Relaxed structures from a DFT study of Sc on Mo's site at the coherent twin boundary on (112) in Mo (Im-3m)

They can include metastable forms and reference structures, such as a clean host or a free molecule. Learned potentials proposed many of the starting structures, and made any amorphous part.

A guest at one site (Mo167Sc), relaxed in r2SCAN with the slip held:
168
Lattice="0 -8.9119 0 8.1861 4.4559 0 0 0 36.1514" pbc="T T T"
Mo 0.906 -6.684 1.225
Mo 3.64 -6.684 1.223
Mo 0.909 -2.228 1.224
Mo 3.636 -2.228 1.224
Mo 6.363 -2.228 1.222
Mo 6.365 2.228 1.224
Mo 2.727 -4.457 2.507
Mo 5.461 -4.452 2.506
Mo 2.727 0.001 2.507
Mo 5.461 -0.004 2.506
Mo 8.185 0 2.51
Mo 8.185 4.456 2.51
Mo 1.826 -6.684 3.79
Mo 1.822 -2.228 3.802
Mo 4.548 -2.228 3.805
Mo 7.285 -2.228 3.808
Mo 4.549 2.228 3.797
Mo 7.28 2.228 3.795
Mo 3.654 -4.463 5.065
Mo 6.371 -4.462 5.077
Mo 0.92 -4.449 5.075
Mo 0.92 -0.007 5.075
Mo 3.654 0.007 5.065
Mo 6.371 0.006 5.077
Mo 8.17 -2.228 6.331
Mo 2.716 -6.684 6.363
Mo 2.715 -2.228 6.377
Mo 5.437 -2.228 6.364
Mo 5.454 2.228 6.357
Mo 8.165 2.228 6.365
Mo 4.552 -4.462 7.62
Mo 7.274 -4.453 7.626
Mo 1.841 -4.418 7.602
Mo 1.841 -0.038 7.602
Mo 4.552 0.007 7.62
Mo 7.274 -0.003 7.626
Sc 0.875 -6.684 8.986
Mo 3.699 -6.684 8.986
Mo 0.891 -2.228 8.986
Mo 3.647 -2.228 8.986
Mo 6.272 -2.228 8.986
Mo 6.362 2.228 8.986
Mo 7.274 -4.453 10.346
Mo 7.274 -0.003 10.346
Mo 4.552 -4.462 10.352
Mo 1.841 -4.418 10.37
Mo 1.841 -0.038 10.37
Mo 4.552 0.007 10.352
Mo 2.716 -6.684 11.609
Mo 2.715 -2.228 11.595
Mo 5.437 -2.228 11.608
Mo 8.17 -2.228 11.641
Mo 5.454 2.228 11.615
Mo 8.165 2.228 11.607
Mo 3.654 -4.463 12.907
Mo 6.371 -4.462 12.895
Mo 0.92 -4.449 12.897
Mo 0.92 -0.007 12.897
Mo 3.654 0.007 12.907
Mo 6.371 0.006 12.895
Mo 1.826 -6.684 14.182
Mo 1.822 -2.228 14.17
Mo 4.548 -2.228 14.167
Mo 7.285 -2.228 14.164
Mo 4.549 2.228 14.175
Mo 7.28 2.228 14.177
Mo 2.727 -4.457 15.465
Mo 5.461 -4.452 15.466
Mo 2.727 0.001 15.465
Mo 5.461 -0.004 15.466
Mo 8.185 0 15.462
Mo 8.185 4.456 15.462
Mo 0.906 -6.684 16.747
Mo 3.64 -6.684 16.749
Mo 0.909 -2.228 16.748
Mo 3.636 -2.228 16.748
Mo 6.363 -2.228 16.75
Mo 6.365 2.228 16.748
Mo 1.819 -4.456 18.033
Mo 4.547 -4.456 18.034
Mo 7.277 -4.456 18.033
Mo 1.819 0 18.033
Mo 4.547 0 18.034
Mo 7.277 0 18.033
Mo 0 -6.684 19.316
Mo 2.728 -6.684 19.316
Mo 0 -2.228 19.315
Mo 2.729 -2.228 19.316
Mo 5.458 -2.228 19.315
Mo 5.458 2.228 19.317
Mo 0.911 -4.456 20.602
Mo 3.64 -4.455 20.601
Mo 6.368 -4.456 20.602
Mo 0.911 0 20.602
Mo 3.64 -0.001 20.601
Mo 6.368 0 20.602
Mo 1.816 -6.684 21.89
Mo 1.814 -2.228 21.89
Mo 4.543 -2.228 21.89
Mo 7.273 -2.228 21.889
Mo 4.544 2.228 21.89
Mo 7.273 2.228 21.89
Mo 2.72 -4.456 23.169
Mo 5.449 -4.456 23.168
Mo 8.178 -4.456 23.168
Mo 2.72 0 23.169
Mo 5.449 0 23.168
Mo 8.178 0 23.168
Mo 0.917 -6.684 24.455
Mo 3.646 -6.684 24.455
Mo 0.917 -2.228 24.454
Mo 3.646 -2.228 24.454
Mo 6.375 -2.228 24.454
Mo 6.374 2.228 24.454
Mo 1.817 -4.456 25.706
Mo 4.545 -4.456 25.707
Mo 7.274 -4.456 25.707
Mo 1.817 0 25.706
Mo 4.545 0 25.707
Mo 7.274 0 25.707
Mo 0.014 -6.684 27.062
Mo 2.743 -6.684 27.062
Mo 0.013 -2.228 27.062
Mo 2.743 -2.228 27.062
Mo 5.472 -2.228 27.062
Mo 5.472 2.228 27.062
Mo 1.817 -4.456 28.417
Mo 4.545 -4.456 28.416
Mo 7.274 -4.456 28.417
Mo 1.817 0 28.417
Mo 4.545 0 28.416
Mo 7.274 0 28.417
Mo 0.917 -6.684 29.669
Mo 3.646 -6.684 29.669
Mo 0.917 -2.228 29.669
Mo 3.646 -2.228 29.67
Mo 6.375 -2.228 29.669
Mo 6.374 2.228 29.669
Mo 2.72 -4.456 30.954
Mo 5.449 -4.456 30.955
Mo 8.178 -4.456 30.955
Mo 2.72 0 30.954
Mo 5.449 0 30.955
Mo 8.178 0 30.955
Mo 1.816 -6.684 32.233
Mo 1.814 -2.228 32.234
Mo 4.543 -2.228 32.233
Mo 7.273 -2.228 32.234
Mo 4.544 2.228 32.233
Mo 7.273 2.228 32.233
Mo 0.911 -4.456 33.522
Mo 3.64 -4.455 33.523
Mo 6.368 -4.456 33.522
Mo 0.911 0 33.522
Mo 3.64 -0.001 33.523
Mo 6.368 0 33.522
Mo 0 -6.684 34.808
Mo 2.728 -6.684 34.808
Mo 0 -2.228 34.809
Mo 2.729 -2.228 34.808
Mo 5.458 -2.228 34.808
Mo 5.458 2.228 34.807
Mo 1.819 -4.456 36.091
Mo 4.547 -4.456 36.089
Mo 7.277 -4.456 36.09
Mo 1.819 0 36.091
Mo 4.547 0 36.089
Mo 7.277 0 36.09

A guest at one site (Mo167Sc), relaxed in r2SCAN with the slip held:
168
Lattice="0 -8.9119 0 8.1861 4.4559 0 0 0 36.1514" pbc="T T T"
Mo 0.906 -6.684 1.226
Mo 3.634 -6.685 1.222
Mo 0.906 -2.227 1.226
Mo 3.634 -2.227 1.222
Mo 6.37 -2.231 1.222
Mo 6.37 2.231 1.222
Mo 2.726 -4.456 2.511
Mo 5.452 -4.456 2.516
Mo 0.006 0 2.521
Mo 2.731 0 2.497
Mo 5.452 0 2.509
Mo 8.184 0 2.504
Mo 1.826 -6.676 3.795
Mo 1.826 -2.236 3.795
Mo 4.562 -2.222 3.788
Mo 7.277 -2.223 3.797
Mo 4.562 2.222 3.788
Mo 7.277 2.223 3.797
Mo 0.908 0 5.046
Mo 0.908 -4.456 5.075
Mo 3.648 -4.456 5.087
Mo 6.373 -4.456 5.081
Mo 3.642 0 5.089
Mo 6.395 0 5.067
Mo 2.75 -6.643 6.344
Mo 2.75 -2.269 6.344
Mo 0.006 -6.699 6.379
Mo 0.006 -2.213 6.379
Mo 5.457 -2.229 6.361
Mo 5.457 2.229 6.361
Mo 1.843 -4.456 7.626
Mo 4.591 -4.456 7.629
Mo 7.243 -4.456 7.629
Mo 4.665 0 7.614
Mo 7.288 0 7.606
Sc 1.902 0 7.681
Mo 3.626 -6.672 8.998
Mo 0.884 -6.607 9.023
Mo 0.884 -2.304 9.023
Mo 3.626 -2.24 8.998
Mo 6.359 -2.227 9.003
Mo 6.359 2.227 9.003
Mo 4.535 -4.456 10.339
Mo 7.285 -4.456 10.344
Mo 4.514 0 10.333
Mo 1.808 -4.456 10.361
Mo 1.788 0 10.416
Mo 7.251 0 10.352
Mo 2.716 -6.676 11.614
Mo 2.716 -2.236 11.614
Mo 5.441 -2.229 11.606
Mo 8.157 -2.216 11.616
Mo 5.441 2.229 11.606
Mo 8.157 2.216 11.616
Mo 0.906 -4.456 12.898
Mo 3.638 -4.456 12.888
Mo 6.366 -4.456 12.892
Mo 0.915 0 12.881
Mo 3.648 0 12.894
Mo 6.359 0 12.896
Mo 1.82 -6.684 14.175
Mo 1.82 -2.228 14.175
Mo 4.548 -2.228 14.174
Mo 7.279 -2.233 14.171
Mo 4.548 2.228 14.174
Mo 7.279 2.233 14.171
Mo 2.726 -4.456 15.462
Mo 5.453 -4.456 15.46
Mo 8.182 -4.456 15.469
Mo 2.723 0 15.459
Mo 5.456 0 15.461
Mo 8.181 0 15.462
Mo 0.909 -6.683 16.749
Mo 3.639 -6.684 16.747
Mo 0.909 -2.228 16.749
Mo 3.639 -2.228 16.747
Mo 6.366 -2.227 16.75
Mo 6.366 2.227 16.75
Mo 1.822 -4.456 18.03
Mo 4.551 -4.456 18.031
Mo 7.28 -4.456 18.028
Mo 1.824 0 18.033
Mo 4.549 0 18.031
Mo 7.279 0 18.03
Mo 0.006 -6.684 19.314
Mo 2.734 -6.684 19.314
Mo 0.006 -2.228 19.314
Mo 2.734 -2.228 19.314
Mo 5.464 -2.229 19.312
Mo 5.464 2.229 19.312
Mo 0.917 -4.456 20.599
Mo 3.646 -4.456 20.599
Mo 6.374 -4.456 20.601
Mo 0.917 0 20.598
Mo 3.647 0 20.599
Mo 6.375 0 20.6
Mo 1.822 -6.684 21.888
Mo 1.822 -2.228 21.888
Mo 4.55 -2.228 21.889
Mo 7.279 -2.228 21.888
Mo 4.55 2.228 21.889
Mo 7.279 2.228 21.888
Mo -0.001 -4.456 23.167
Mo 2.727 -4.456 23.167
Mo 5.457 -4.456 23.166
Mo 0 0 23.167
Mo 2.727 0 23.167
Mo 5.457 0 23.167
Mo 0.924 -6.684 24.452
Mo 3.654 -6.684 24.451
Mo 0.924 -2.228 24.452
Mo 3.654 -2.228 24.451
Mo 6.382 -2.228 24.452
Mo 6.382 2.228 24.452
Mo 1.827 -4.456 25.705
Mo 4.554 -4.456 25.705
Mo 7.282 -4.456 25.704
Mo 1.827 0 25.706
Mo 4.554 0 25.705
Mo 7.283 0 25.706
Mo 0.015 -6.684 27.058
Mo 2.743 -6.684 27.059
Mo 0.015 -2.228 27.058
Mo 2.743 -2.228 27.059
Mo 5.473 -2.228 27.059
Mo 5.473 2.228 27.059
Mo 1.806 -4.456 28.414
Mo 4.536 -4.456 28.415
Mo 7.265 -4.456 28.414
Mo 1.806 0 28.417
Mo 4.538 0 28.414
Mo 7.264 0 28.416
Mo 0.908 -6.684 29.668
Mo 3.637 -6.684 29.666
Mo 0.908 -2.228 29.668
Mo 3.637 -2.228 29.666
Mo 6.366 -2.228 29.668
Mo 6.366 2.228 29.668
Mo 2.711 -4.456 30.954
Mo 5.439 -4.456 30.952
Mo 8.169 -4.456 30.956
Mo 2.712 0 30.953
Mo 5.439 0 30.953
Mo 8.169 0 30.953
Mo 1.807 -6.684 32.23
Mo 1.807 -2.228 32.23
Mo 4.536 -2.229 32.233
Mo 7.263 -2.228 32.231
Mo 4.536 2.229 32.233
Mo 7.263 2.228 32.231
Mo 0.902 -4.456 33.522
Mo 3.632 -4.456 33.52
Mo 6.362 -4.456 33.522
Mo 0.903 0 33.519
Mo 3.63 0 33.521
Mo 6.361 0 33.52
Mo 2.722 -6.684 34.807
Mo 2.722 -2.227 34.807
Mo 5.449 -2.227 34.804
Mo 8.181 -2.228 34.804
Mo 5.449 2.227 34.804
Mo 8.181 2.228 34.804
Mo 1.815 -4.456 36.089
Mo 4.543 -4.456 36.091
Mo 7.269 -4.456 36.088
Mo 1.814 0 36.095
Mo 4.546 0 36.089
Mo 7.269 0 36.09

A guest at one site (Mo167Sc), relaxed in r2SCAN with the slip held:
168
Lattice="0 -8.9119 0 8.1861 4.4559 0 0 0 36.1514" pbc="T T T"
Mo 0.917 -6.684 1.212
Mo 3.638 -6.684 1.223
Mo 0.91 -2.228 1.228
Mo 3.637 -2.228 1.231
Mo 6.375 -2.228 1.237
Mo 6.369 2.228 1.222
Mo 2.734 -4.462 2.499
Mo 5.45 -4.463 2.506
Mo 0.001 -4.447 2.507
Mo 0.001 -0.009 2.507
Mo 2.734 0.006 2.499
Mo 5.45 0.007 2.506
Mo 7.262 -2.228 3.749
Mo 1.815 -6.684 3.804
Mo 1.819 -2.228 3.811
Mo 4.539 -2.228 3.801
Mo 4.554 2.228 3.794
Mo 7.259 2.228 3.797
Mo 3.639 -4.456 5.076
Mo 6.367 -4.453 5.086
Mo 0.927 -4.41 5.057
Mo 0.927 -0.046 5.057
Mo 3.639 0 5.076
Mo 6.367 -0.003 5.086
Mo 2.753 -6.684 6.363
Mo 2.728 -2.228 6.383
Mo 5.387 -2.228 6.372
Sc 8.16 -2.228 6.383
Mo 5.418 2.228 6.363
Mo 8.17 2.228 6.373
Mo 1.815 -4.457 7.629
Mo 4.54 -4.456 7.636
Mo 1.815 0.001 7.629
Mo 4.54 0 7.636
Mo 7.245 -4.505 7.661
Mo 7.245 0.049 7.661
Mo 0.921 -6.684 9.04
Mo 3.624 -6.684 8.993
Mo 0.913 -2.228 9.004
Mo 3.624 -2.228 9.003
Mo 6.358 -2.228 8.996
Mo 6.356 2.228 8.971
Mo 4.561 -4.457 10.349
Mo 4.561 0.001 10.349
Mo 1.836 -4.451 10.359
Mo 7.296 -4.453 10.366
Mo 1.836 -0.005 10.359
Mo 7.296 -0.002 10.366
Mo 0.001 -6.684 11.618
Mo 2.731 -6.684 11.608
Mo 2.727 -2.228 11.606
Mo 5.46 -2.228 11.601
Mo 5.458 2.228 11.602
Mo 8.181 2.228 11.6
Mo 0.928 -4.456 12.895
Mo 3.656 -4.455 12.893
Mo 6.382 -4.456 12.891
Mo 0.928 0 12.895
Mo 3.656 -0.001 12.893
Mo 6.382 0 12.891
Mo 1.828 -6.684 14.173
Mo 1.826 -2.228 14.17
Mo 4.557 -2.228 14.17
Mo 7.286 -2.228 14.169
Mo 4.556 2.228 14.171
Mo 7.284 2.228 14.17
Mo 0 -4.456 15.463
Mo 2.731 -4.456 15.462
Mo 5.458 -4.456 15.462
Mo 0 0 15.463
Mo 2.731 0 15.462
Mo 5.458 0 15.462
Mo 0.909 -6.684 16.746
Mo 3.638 -6.684 16.746
Mo 0.909 -2.228 16.746
Mo 3.637 -2.228 16.746
Mo 6.366 -2.228 16.747
Mo 6.366 2.228 16.746
Mo 1.818 -4.456 18.03
Mo 4.547 -4.456 18.03
Mo 7.276 -4.456 18.03
Mo 1.818 0 18.03
Mo 4.547 0 18.03
Mo 7.276 0 18.03
Mo 2.727 -6.684 19.313
Mo 2.727 -2.228 19.313
Mo 5.455 -2.228 19.313
Mo 8.184 -2.228 19.313
Mo 5.455 2.228 19.312
Mo 8.184 2.228 19.313
Mo 0.907 -4.456 20.598
Mo 3.636 -4.456 20.599
Mo 6.364 -4.456 20.599
Mo 0.907 0 20.598
Mo 3.636 0 20.599
Mo 6.364 0 20.599
Mo 1.809 -6.684 21.888
Mo 1.809 -2.228 21.888
Mo 4.538 -2.228 21.888
Mo 7.266 -2.228 21.888
Mo 4.538 2.228 21.888
Mo 7.267 2.228 21.888
Mo 2.713 -4.456 23.166
Mo 5.442 -4.456 23.166
Mo 8.171 -4.456 23.166
Mo 2.713 0 23.166
Mo 5.442 0 23.166
Mo 8.171 0 23.166
Mo 0.909 -6.684 24.451
Mo 3.638 -6.684 24.451
Mo 0.909 -2.228 24.451
Mo 3.638 -2.228 24.451
Mo 6.367 -2.228 24.452
Mo 6.366 2.228 24.452
Mo 1.808 -4.456 25.704
Mo 4.536 -4.456 25.704
Mo 7.265 -4.456 25.704
Mo 1.808 0 25.704
Mo 4.536 0 25.704
Mo 7.265 0 25.704
Mo 0.005 -6.684 27.059
Mo 2.735 -6.684 27.059
Mo 0.006 -2.228 27.059
Mo 2.734 -2.228 27.059
Mo 5.463 -2.228 27.059
Mo 5.463 2.228 27.06
Mo 1.819 -4.457 28.413
Mo 4.549 -4.455 28.415
Mo 7.276 -4.455 28.415
Mo 1.819 0.001 28.413
Mo 4.549 -0.001 28.415
Mo 7.276 -0.001 28.415
Mo 0.922 -6.684 29.669
Mo 3.65 -6.684 29.668
Mo 0.921 -2.228 29.668
Mo 3.649 -2.228 29.668
Mo 6.379 -2.228 29.67
Mo 6.378 2.228 29.668
Mo 2.728 -4.455 30.955
Mo 5.454 -4.456 30.954
Mo 2.728 -0.001 30.955
Mo 5.454 0 30.954
Mo 8.185 0.001 30.953
Mo 8.185 4.455 30.953
Mo 1.82 -6.684 32.232
Mo 1.821 -2.228 32.232
Mo 4.552 -2.228 32.234
Mo 7.279 -2.228 32.23
Mo 4.551 2.228 32.232
Mo 7.279 2.228 32.233
Mo 0.918 -4.457 33.521
Mo 3.645 -4.456 33.519
Mo 6.377 -4.456 33.519
Mo 0.918 0.001 33.521
Mo 3.645 0 33.519
Mo 6.377 0 33.519
Mo 0.005 -6.684 34.811
Mo 2.738 -6.684 34.806
Mo 0.008 -2.228 34.807
Mo 2.735 -2.228 34.806
Mo 5.461 -2.228 34.804
Mo 5.463 2.228 34.807
Mo 1.825 -4.457 36.09
Mo 4.558 -4.453 36.089
Mo 7.282 -4.455 36.093
Mo 1.825 0.001 36.09
Mo 4.558 -0.003 36.089
Mo 7.282 -0.001 36.093

A guest at one site (Mo167Sc), relaxed in r2SCAN with the slip held:
168
Lattice="0 -8.9119 0 8.1861 4.4559 0 0 0 36.1514" pbc="T T T"
Sc 0.91 -6.684 1.234
Mo 3.687 -6.684 1.23
Mo 0.91 -2.228 1.234
Mo 3.658 -2.228 1.242
Mo 6.319 -2.228 1.235
Mo 6.347 2.228 1.223
Mo 2.733 -4.459 2.523
Mo 5.459 -4.455 2.53
Mo 2.733 0.004 2.523
Mo 5.459 0 2.53
Mo 8.168 0.047 2.543
Mo 8.168 4.409 2.543
Mo 1.842 -2.228 3.82
Mo 4.549 -2.228 3.825
Mo 7.288 -2.228 3.815
Mo 4.565 2.228 3.817
Mo 7.284 2.228 3.806
Mo 1.839 -6.684 3.86
Mo 6.373 -4.451 5.106
Mo 0.918 -4.448 5.1
Mo 3.655 -4.45 5.1
Mo 0.918 -0.008 5.1
Mo 3.655 -0.006 5.1
Mo 6.373 -0.005 5.106
Mo 2.72 -6.684 6.373
Mo 2.724 -2.228 6.387
Mo 5.454 -2.228 6.387
Mo 8.175 -2.228 6.393
Mo 5.456 2.228 6.376
Mo 8.183 2.228 6.38
Mo 1.824 -4.458 7.636
Mo 4.549 -4.458 7.639
Mo 7.28 -4.455 7.64
Mo 1.824 0.002 7.636
Mo 4.549 0.002 7.639
Mo 7.28 -0.001 7.64
Mo 0.904 -6.684 8.991
Mo 3.632 -6.684 8.996
Mo 0.9 -2.228 8.994
Mo 3.628 -2.228 8.993
Mo 6.357 -2.228 8.995
Mo 6.358 2.228 8.997
Mo 1.825 -4.455 10.35
Mo 1.825 -0.001 10.35
Mo 4.555 -4.456 10.353
Mo 7.283 -4.456 10.351
Mo 4.555 0 10.353
Mo 7.283 0 10.351
Mo 2.724 -6.684 11.601
Mo 2.724 -2.228 11.603
Mo 5.452 -2.228 11.603
Mo 8.181 -2.228 11.602
Mo 5.453 2.228 11.603
Mo 8.182 2.228 11.603
Mo 0.921 -4.456 12.888
Mo 3.649 -4.456 12.888
Mo 6.378 -4.456 12.89
Mo 0.921 0 12.888
Mo 3.649 0 12.888
Mo 6.378 0 12.89
Mo 1.825 -6.684 14.166
Mo 1.825 -2.228 14.167
Mo 4.553 -2.228 14.167
Mo 7.282 -2.228 14.167
Mo 4.554 2.228 14.166
Mo 7.282 2.228 14.166
Mo 0 -4.456 15.456
Mo 2.728 -4.456 15.457
Mo 5.457 -4.456 15.456
Mo 0 0 15.456
Mo 2.728 0 15.457
Mo 5.457 0 15.456
Mo 0.909 -6.684 16.742
Mo 3.638 -6.684 16.742
Mo 0.909 -2.228 16.742
Mo 3.638 -2.228 16.742
Mo 6.367 -2.228 16.742
Mo 6.367 2.228 16.742
Mo 1.819 -4.456 18.025
Mo 4.548 -4.456 18.025
Mo 7.277 -4.456 18.025
Mo 1.819 0 18.025
Mo 4.548 0 18.025
Mo 7.277 0 18.025
Mo 0 -6.684 19.308
Mo 2.729 -6.684 19.308
Mo 0 -2.228 19.308
Mo 2.729 -2.228 19.308
Mo 5.458 -2.228 19.308
Mo 5.458 2.228 19.308
Mo 0.91 -4.456 20.594
Mo 3.639 -4.456 20.594
Mo 6.367 -4.456 20.594
Mo 0.91 0 20.594
Mo 3.639 0 20.594
Mo 6.367 0 20.594
Mo 1.813 -6.684 21.883
Mo 1.814 -2.228 21.883
Mo 4.542 -2.228 21.883
Mo 7.271 -2.228 21.883
Mo 4.542 2.228 21.883
Mo 7.271 2.228 21.884
Mo 2.718 -4.456 23.162
Mo 5.447 -4.456 23.161
Mo 8.175 -4.456 23.162
Mo 2.718 0 23.162
Mo 5.447 0 23.161
Mo 8.175 0 23.162
Mo 0.913 -6.684 24.448
Mo 3.642 -6.684 24.447
Mo 0.914 -2.228 24.448
Mo 3.642 -2.228 24.447
Mo 6.371 -2.228 24.448
Mo 6.371 2.228 24.448
Mo 1.812 -4.456 25.7
Mo 4.541 -4.456 25.7
Mo 7.269 -4.456 25.7
Mo 1.812 0 25.7
Mo 4.541 0 25.7
Mo 7.269 0 25.7
Mo 0.008 -6.684 27.054
Mo 2.735 -6.684 27.055
Mo 0.009 -2.228 27.057
Mo 2.738 -2.228 27.055
Mo 5.467 -2.228 27.055
Mo 5.466 2.228 27.055
Mo 1.814 -4.457 28.411
Mo 4.542 -4.457 28.407
Mo 7.273 -4.456 28.41
Mo 1.814 0.001 28.411
Mo 4.542 0.001 28.407
Mo 7.273 0 28.41
Mo 0.912 -6.684 29.667
Mo 3.645 -6.684 29.663
Mo 0.916 -2.228 29.664
Mo 3.643 -2.228 29.663
Mo 6.369 -2.228 29.662
Mo 6.372 2.228 29.665
Mo 2.719 -4.457 30.948
Mo 5.452 -4.454 30.949
Mo 2.719 0.001 30.948
Mo 5.452 -0.002 30.949
Mo 8.176 -4.455 30.953
Mo 8.176 -0.001 30.953
Mo 1.819 -6.684 32.219
Mo 1.812 -2.228 32.234
Mo 4.539 -2.228 32.237
Mo 7.274 -2.228 32.241
Mo 4.54 2.228 32.226
Mo 7.271 2.228 32.228
Mo 3.644 -4.461 33.51
Mo 6.36 -4.463 33.516
Mo 0.911 -4.448 33.517
Mo 0.911 -0.007 33.517
Mo 3.644 0.006 33.51
Mo 6.36 0.007 33.516
Mo 2.723 -6.684 34.809
Mo 2.725 -2.228 34.82
Mo 5.446 -2.228 34.807
Mo 8.171 -2.228 34.76
Mo 5.461 2.228 34.799
Mo 8.168 2.228 34.804
Mo 4.547 -4.456 36.089
Mo 7.273 -4.452 36.097
Mo 1.837 -4.41 36.073
Mo 1.837 -0.046 36.073
Mo 4.547 0 36.089
Mo 7.273 -0.004 36.097

A guest at one site (Mo167Sc), relaxed in r2SCAN with the slip held:
168
Lattice="0 -8.9119 0 8.1861 4.4559 0 0 0 36.1514" pbc="T T T"
Mo 3.642 -6.688 1.236
Mo 3.642 -2.224 1.236
Mo 6.368 -2.228 1.243
Mo 6.368 2.228 1.243
Mo 0.892 -6.637 1.26
Mo 0.892 -2.275 1.26
Mo 0.003 -4.456 2.516
Mo 2.747 -4.456 2.531
Mo 5.453 -4.456 2.535
Mo 0.006 0 2.525
Mo 5.468 0 2.527
Mo 2.743 0 2.571
Mo 1.824 -6.677 3.821
Mo 1.824 -2.235 3.821
Mo 4.561 -2.235 3.822
Mo 7.277 -2.233 3.827
Mo 4.561 2.235 3.822
Mo 7.277 2.233 3.827
Mo 0.921 -4.456 5.093
Mo 3.648 -4.456 5.1
Mo 6.38 -4.456 5.1
Mo 0.914 0 5.105
Mo 3.647 0 5.085
Mo 6.381 0 5.091
Mo 2.723 -6.684 6.382
Mo 2.723 -2.228 6.382
Mo 5.448 -2.226 6.386
Mo 8.18 -2.229 6.387
Mo 5.448 2.226 6.386
Mo 8.18 2.229 6.387
Mo 1.823 -4.456 7.639
Mo 4.554 -4.456 7.637
Mo 7.278 -4.456 7.639
Mo 1.829 0 7.632
Mo 4.553 0 7.641
Mo 7.279 0 7.639
Mo 0.901 -6.685 8.994
Mo 3.628 -6.684 8.996
Mo 0.901 -2.227 8.994
Mo 3.628 -2.228 8.996
Mo 6.358 -2.228 8.997
Mo 6.358 2.228 8.997
Mo 1.827 -4.456 10.35
Mo 4.554 -4.456 10.349
Mo 1.826 0 10.349
Mo 4.557 0 10.349
Mo 7.286 0 10.35
Mo 7.283 -4.456 10.35
Mo 2.725 -6.685 11.601
Mo 2.725 -2.227 11.601
Mo 5.454 -2.228 11.602
Mo 8.182 -2.228 11.602
Mo 5.454 2.228 11.602
Mo 8.182 2.228 11.602
Mo 0.922 -4.456 12.888
Mo 3.65 -4.456 12.888
Mo 6.378 -4.456 12.888
Mo 0.921 0 12.888
Mo 3.649 0 12.888
Mo 6.379 0 12.888
Mo 1.825 -6.684 14.165
Mo 1.825 -2.228 14.165
Mo 4.554 -2.228 14.166
Mo 7.283 -2.228 14.166
Mo 4.554 2.228 14.166
Mo 7.283 2.228 14.166
Mo 0 -4.456 15.455
Mo 2.728 -4.456 15.455
Mo 5.457 -4.456 15.455
Mo 0 0 15.455
Mo 2.728 0 15.455
Mo 5.457 0 15.455
Mo 0.909 -6.684 16.741
Mo 3.638 -6.684 16.741
Mo 0.909 -2.228 16.741
Mo 3.638 -2.228 16.741
Mo 6.367 -2.228 16.741
Mo 6.367 2.228 16.741
Mo 1.819 -4.456 18.024
Mo 4.548 -4.456 18.024
Mo 7.276 -4.456 18.024
Mo 1.819 0 18.024
Mo 4.548 0 18.024
Mo 7.277 0 18.024
Mo 0 -6.684 19.307
Mo 2.729 -6.684 19.307
Mo 0 -2.228 19.307
Mo 2.729 -2.228 19.307
Mo 5.458 -2.228 19.307
Mo 5.458 2.228 19.307
Mo 0.91 -4.456 20.592
Mo 3.639 -4.456 20.592
Mo 6.367 -4.456 20.592
Mo 0.91 0 20.592
Mo 3.639 0 20.593
Mo 6.367 0 20.592
Mo 1.813 -6.684 21.882
Mo 1.813 -2.228 21.882
Mo 4.542 -2.228 21.882
Mo 7.271 -2.228 21.882
Mo 4.542 2.228 21.882
Mo 7.271 2.228 21.882
Mo 2.717 -4.456 23.16
Mo 5.446 -4.456 23.16
Mo 8.175 -4.456 23.16
Mo 2.717 0 23.16
Mo 5.446 0 23.16
Mo 8.175 0 23.16
Mo 0.913 -6.685 24.447
Mo 3.642 -6.684 24.446
Mo 0.913 -2.227 24.447
Mo 3.642 -2.228 24.446
Mo 6.371 -2.228 24.446
Mo 6.371 2.228 24.446
Mo 1.811 -4.456 25.698
Mo 4.538 -4.456 25.698
Mo 7.268 -4.456 25.699
Mo 1.813 0 25.699
Mo 4.541 0 25.697
Mo 7.27 0 25.699
Mo 0.01 -6.684 27.052
Mo 2.737 -6.685 27.054
Mo 0.01 -2.228 27.052
Mo 2.737 -2.227 27.054
Mo 5.466 -2.228 27.051
Mo 5.466 2.228 27.051
Mo 1.816 -4.456 28.409
Mo 4.545 -4.456 28.408
Mo 7.272 -4.456 28.407
Mo 1.809 0 28.416
Mo 4.546 0 28.409
Mo 7.27 0 28.411
Mo 0.915 -6.684 29.666
Mo 3.644 -6.685 29.661
Mo 0.915 -2.228 29.666
Mo 3.644 -2.227 29.661
Mo 6.377 -2.23 29.662
Mo 6.377 2.23 29.662
Mo 2.724 0 30.942
Mo 5.444 0 30.947
Mo 8.176 0 30.948
Mo 2.717 -4.456 30.955
Mo 5.443 -4.456 30.957
Mo 8.177 -4.456 30.963
Mo 1.815 -6.677 32.227
Mo 1.815 -2.235 32.227
Mo 4.548 -2.223 32.22
Mo 7.263 -2.221 32.226
Mo 4.548 2.223 32.22
Mo 7.263 2.221 32.226
Mo 0.891 -4.456 33.517
Mo 3.635 -4.456 33.532
Mo 6.356 -4.456 33.521
Mo 0.895 0 33.477
Mo 3.632 0 33.523
Mo 6.372 0 33.512
Mo 2.746 -6.637 34.788
Mo 2.746 -2.275 34.788
Mo 5.456 -2.228 34.805
Mo 8.183 -2.232 34.812
Mo 5.456 2.228 34.805
Mo 8.183 2.232 34.812
Mo 1.819 -4.456 36.1
Mo 4.567 -4.456 36.109
Mo 7.229 -4.456 36.103
Sc 1.819 0 36.1
Mo 4.595 0 36.096
Mo 7.257 0 36.091
